Relaxed structures from a DFT study of one Sn atom on free-standing monolayer 1H-MoTe2 with O in place of one Te of the upper face

They can include metastable forms and reference structures, such as a clean host or a free molecule. Learned potentials proposed many of the starting structures, and made any amorphous part.

A slab (Mo21OSnTe41), relaxed in r2SCAN+rVV10:
64
Lattice="15.928 3.0653 0 -10.6187 12.2614 0 0 0 18" pbc="T T F"
Te -10.099 11.978 6.606
Te 11.724 2.935 6.846
Te 3.601 12.085 7.208
Te -0.117 12.141 7.332
Te 7.195 12.068 7.31
Te -6.948 12.231 7.302
Te 8.62 3.05 7.425
Te -5.263 9.139 7.421
Te 5.321 9.083 7.448
Te 5.195 3.078 7.512
Te -3.5 6.134 7.55
Te 7.033 6.098 7.538
Te -0.007 6.228 7.493
Te 10.632 6.19 7.5
Te 8.876 9.126 7.466
Te -1.794 9.179 7.484
Te 1.749 9.159 7.464
Te -3.577 12.243 7.459
Te -1.724 3.143 7.632
Te 1.629 3.063 7.59
Te 3.479 6.071 7.555
Sn 14.115 3.021 7.926
Mo 1.769 13.236 8.918
Mo 5.418 13.309 8.897
Mo 1.765 0.75 9.036
Mo 10.497 4.068 9.133
Mo -7.078 10.192 9.135
Mo 7.086 10.149 9.227
Mo -0.012 10.235 9.244
Mo 3.57 10.219 9.174
Mo -1.778 13.276 9.21
Mo 3.453 4.021 9.341
Mo 6.989 4.045 9.319
Mo 5.261 7.118 9.319
Mo 8.832 7.135 9.304
Mo -5.331 7.15 9.276
Mo -1.739 7.211 9.347
Mo 1.743 7.188 9.329
Mo -3.562 10.214 9.261
Mo -5.358 13.271 9.255
Mo -3.54 4.124 9.374
Mo -0.096 4.368 9.404
Mo -0.829 1.622 9.662
O -10.455 12.099 9.878
Te 12.676 3.222 10.65
Te 3.621 12.43 10.765
Te 7.001 12.319 10.881
Te 0.123 12.375 10.92
Te 1.549 2.807 10.99
Te 8.863 3.039 11.03
Te -5.374 9.223 11.024
Te 5.282 9.221 11.043
Te 1.811 9.304 11.044
Te -7.19 12.198 10.986
Te -3.551 12.277 11.032
Te 5.223 3.004 11.121
Te 10.592 6.038 11.056
Te 3.483 6.09 11.124
Te 7.043 6.105 11.106
Te -3.577 6.219 11.117
Te 8.823 9.192 11.079
Te -1.773 9.291 11.092
Te 0.016 6.313 11.236
Te -1.831 3.364 11.394

A slab (Mo21OSnTe41), relaxed in r2SCAN+rVV10:
64
Lattice="15.928 3.0653 0 -10.6187 12.2614 0 0 0 18" pbc="T T F"
Te -10.554 12.219 6.672
Te 8.747 2.984 6.904
Te -3.503 6.219 6.893
Te -5.293 9.168 6.949
Te -7.049 12.239 6.892
Te -0.052 12.227 6.947
Te 7.113 12.207 6.899
Te 1.745 3.018 7.014
Te 12.379 2.95 7.046
Te 5.286 3.052 6.985
Te 3.546 6.114 7.021
Te 7.121 6.096 7.01
Te 0.04 6.213 6.957
Te 8.9 9.134 6.984
Te -1.742 9.193 6.985
Te 1.821 9.245 7.005
Te 5.341 9.175 6.988
Te -3.553 12.227 6.983
Te 3.58 12.309 7.016
Te -1.668 3.11 7.059
Te 10.768 6.024 7.123
Mo 1.771 0.846 8.668
Mo -7.076 10.204 8.71
Mo 5.466 13.363 8.671
Mo 10.387 3.8 8.812
Mo 3.536 4.036 8.791
Mo 7.079 4.034 8.795
Mo 0.079 4.281 8.814
Mo -3.419 4.405 8.809
Mo -5.27 7.135 8.771
Mo 5.344 7.131 8.795
Mo 8.898 7.114 8.801
Mo -1.757 7.155 8.792
Mo 1.776 7.205 8.795
Mo -3.541 10.183 8.765
Mo -0.004 10.24 8.787
Mo 3.618 10.246 8.787
Mo 7.132 10.196 8.763
Mo 1.646 13.127 8.816
Mo -5.328 13.254 8.764
Mo -1.793 13.26 8.794
Mo 12.766 4.877 8.863
O -10.413 12.142 9.64
Te 1.731 2.925 10.528
Te 10.74 6.047 10.513
Te -5.339 9.199 10.541
Te -7.12 12.209 10.545
Te 7.104 12.281 10.539
Te 3.653 12.364 10.529
Te 5.276 3.022 10.584
Te 3.545 6.109 10.568
Te 7.113 6.098 10.583
Te 0.048 6.249 10.644
Te -1.764 9.205 10.575
Te 5.36 9.193 10.577
Te 8.887 9.171 10.572
Te 1.826 9.259 10.574
Te -3.584 12.215 10.566
Te -0.08 12.196 10.65
Te 12.294 2.885 10.691
Te 8.711 2.963 10.697
Te -1.659 3.229 10.682
Te -3.529 6.269 10.686
Sn 15.192 3.487 11.328

A slab (Mo21OSnTe41), relaxed in r2SCAN+rVV10:
64
Lattice="15.928 3.0653 0 -10.6187 12.2614 0 0 0 18" pbc="T T F"
Sn 12.561 3.057 5.814
Te -10.588 12.23 8.185
Te -1.74 3.005 8.528
Te 1.81 3.001 8.546
Te 0.038 6.094 8.55
Te -5.277 9.157 8.542
Te -7.062 12.243 8.525
Te 0.033 12.228 8.546
Te 3.593 12.233 8.527
Te 7.078 12.235 8.54
Te 5.349 3.036 8.562
Te 8.885 3.039 8.571
Te 12.44 3.054 8.64
Te -3.508 6.081 8.581
Te 3.569 6.084 8.579
Te 7.109 6.095 8.599
Te 10.635 6.106 8.555
Te 5.336 9.148 8.563
Te -1.736 9.158 8.571
Te 1.809 9.167 8.586
Te 8.867 9.17 8.574
Te -3.508 12.234 8.583
Mo 1.627 0.863 10.238
Mo 5.329 13.468 10.236
Mo 0.025 4.031 10.325
Mo 14.427 3.974 10.256
Mo -7.062 10.197 10.313
Mo 1.824 13.208 10.342
Mo 3.575 4.021 10.359
Mo 7.113 4.033 10.381
Mo 10.626 4.098 10.374
Mo -5.29 7.13 10.361
Mo -1.722 7.104 10.361
Mo 1.797 7.103 10.368
Mo 5.325 7.119 10.38
Mo 8.891 7.132 10.379
Mo 12.418 7.07 10.353
Mo -3.523 10.172 10.358
Mo 0.027 10.204 10.365
Mo 3.606 10.209 10.357
Mo 7.078 10.196 10.355
Mo -5.311 13.266 10.351
Mo -1.713 13.259 10.368
O -10.566 12.223 11.199
Te -1.686 2.924 12.114
Te 1.749 2.901 12.09
Te 12.547 3.051 12.077
Te -3.504 6.072 12.139
Te -5.315 9.181 12.146
Te 1.817 9.179 12.145
Te -7.168 12.236 12.098
Te -3.527 12.231 12.139
Te 3.659 12.326 12.115
Te 7.032 12.337 12.085
Te 5.327 3.016 12.172
Te 8.9 3.029 12.18
Te 0.034 6.055 12.153
Te 3.553 6.064 12.166
Te 7.111 6.096 12.165
Te 10.659 6.108 12.185
Te -1.742 9.157 12.152
Te 5.336 9.175 12.173
Te 8.86 9.197 12.16
Te 0.057 12.24 12.168
